Relaxed surfaces of CdCuMgInSe4 (I-4)

Miller indices refer to the conventional cell with roughly a = 5.9 Å, c = 11.8 Å. A slab's termination, or an adsorbate's site, needn't be the most stable one. Unless it was free, the lattice is the bulk crystal's, which may come from another functional.

A (102) slab (5 Cd, 5 Cu, 5 In, 5 Mg and 20 Se atoms), relaxed in r2SCAN+rVV10 with the first 8 atoms held:
40
Lattice="5.9077 0 0 0 16.6733 0 0 0 22.9236" pbc="T T F"
Se 1.364 4.167 11.358
Se 1.561 8.423 11.406
Cd 2.954 2.057 11.452
In 2.954 6.225 11.452
Cu 2.954 10.394 11.452
Se 1.59 12.384 11.477
Mg 2.954 14.562 11.452
Se 1.393 16.6 11.565
Se 1.199 4.07 6.994
Se 1.524 12.568 7.042
Se 1.35 8.342 7.179
Se 1.397 16.575 7.214
Mg 2.524 2.102 7.747
Cd 2.53 6.059 7.785
Cu 2.427 14.562 7.839
In 2.596 10.443 7.892
Cu 0.273 4.104 9.181
Se 4.528 2.233 9.33
Cd 0.106 12.626 9.259
Se 4.291 14.594 9.292
In 5.867 16.668 9.324
Se 4.571 6.049 9.395
Mg 5.886 8.243 9.366
Se 4.499 10.408 9.568
Se 4.4 10.316 13.401
In 5.863 12.437 13.529
Se 4.583 14.715 13.465
Se 4.574 1.898 13.561
Mg 5.864 4.171 13.577
Se 4.303 6.186 13.652
Cd 0.154 8.183 13.709
Cu 0.248 16.654 13.707
In 2.497 2.073 15.067
Cu 2.391 6.237 15.079
Cd 2.565 14.597 15.082
Mg 2.595 10.254 15.168
Se 1.364 4.23 15.707
Se 1.334 12.404 15.733
Se 1.459 8.201 15.93
Se 1.274 16.669 15.871

A (110) slab (6 Cd, 6 Cu, 6 In, 6 Mg and 24 Se atoms), relaxed in r2SCAN+rVV10:
48
Lattice="8.3548 0 0 0 11.7641 0 0 0 26.9122" pbc="T T F"
Se 0.048 4.722 6.926
In 2.553 4.4 7.594
Se 6.579 9.492 8.081
Mg 8.067 2.895 8.566
Se 1.784 1.482 9.017
Cu 0.293 5.946 8.97
Se 5.931 1.583 9.129
Se 2.048 7.56 9.073
Cd 4.243 6.132 9.258
Se 6.609 7.374 9.315
Cu 5.499 11.021 9.427
Cd 8.187 11.475 9.405
Se 8.26 4.434 11.052
Mg 1.984 2.8 11.218
In 2.137 8.754 11.322
Se 4.237 10.337 11.34
In 6.105 2.877 11.385
Se 4.038 4.457 11.371
Mg 6.298 8.804 11.451
Se 0.043 10.249 11.711
Cu 4.085 5.85 13.318
Cd 8.351 5.869 13.337
Se 1.979 1.427 13.417
Se 6.446 1.346 13.458
Se 6.086 7.229 13.454
Se 2.199 7.309 13.495
Cu 0.092 11.732 13.594
Cd 4.181 11.752 13.575
Se 4.135 4.367 15.201
Mg 6.234 2.922 15.461
In 6.427 8.759 15.527
Se 0.139 10.339 15.541
In 2.041 2.872 15.59
Se 8.296 4.455 15.572
Mg 2.193 8.682 15.694
Se 4.272 10.316 15.86
Cu 7.034 5.139 17.485
Cd 4.345 5.593 17.507
Se 5.923 1.492 17.597
Cd 8.289 0.25 17.654
Se 2.129 1.678 17.839
Se 6.601 7.465 17.783
Cu 3.884 0.064 17.942
Se 2.394 7.364 17.895
Mg 4.465 8.777 18.346
Se 5.953 3.61 18.831
In 1.625 10.282 19.318
Se 4.129 10.604 19.986

A (103) slab (4 Cd, 4 Cu, 4 In, 4 Mg and 16 Se atoms), relaxed in r2SCAN+rVV10 with the first 12 atoms held:
32
Lattice="5.9077 0 0 -2.9539 10.6361 0 0 0 27.0175" pbc="T T F"
Mg 0 2.418 11.274
Se 4.347 4.394 11.785
Cd 0 6.506 12.091
Se -1.59 8.593 12.413
In 0 10.593 12.907
Se 1.561 2.122 13.293
Cu 2.954 4.045 13.724
Se 1.59 5.992 14.139
Mg 2.954 8.132 14.541
Se 1.393 10.108 15.052
Cd 0 1.584 15.358
Se 4.318 3.671 15.68
Se 4.237 5.252 7.394
Se -1.822 9.287 8.067
Cu -0.114 3.871 8.199
Mg -0.468 7.23 8.436
Cd 2.652 0.242 9.232
Se 1.519 2.711 9.212
In 2.964 4.854 9.625
Se 1.555 7.04 9.993
Cu 3.23 8.918 10.27
Se 4.615 0.199 10.866
In 0.02 5.618 16.229
Se -1.294 7.884 16.488
Cu 0.168 9.768 17.17
Se 1.614 1.063 17.38
Mg 2.921 3.296 17.918
Cd 2.643 7.466 18.12
Se 1.328 5.261 18.398
In 5.422 0.938 18.917
Se 1.3 9.347 19.225
Se 4.473 2.992 19.857

A (101) slab (3 Cd, 3 Cu, 3 In, 3 Mg and 12 Se atoms), relaxed in r2SCAN+rVV10 with the first 10 atoms held:
24
Lattice="5.9077 0 0 -2.9539 6.5821 0 0 0 29.6379" pbc="T T F"
Cu 0 5.256 11.889
Se -1.393 3.373 12.469
In 0 1.303 13.209
Se 1.364 5.903 13.772
Cd 2.954 3.931 14.529
Se 1.393 1.946 15.311
Mg 0 6.559 15.849
Se -1.364 4.502 16.562
Cu 0 2.605 17.169
Se 4.515 0.722 17.749
Se -1.204 6.211 7.219
Se 4.249 2.063 8.412
In -0.402 4.266 8.499
Cd 0.001 0.131 9.039
Se 1.553 4.659 10.132
Mg 2.949 2.533 10.544
Se 1.538 0.539 11.301
In 2.917 5.22 18.41
Se 1.426 3.178 19.088
Cd 3.118 1.257 19.928
Se -1.477 5.789 20.509
Mg -0.327 3.543 20.865
Cu -0.109 0.474 21.484
Se 4.269 1.92 22.207
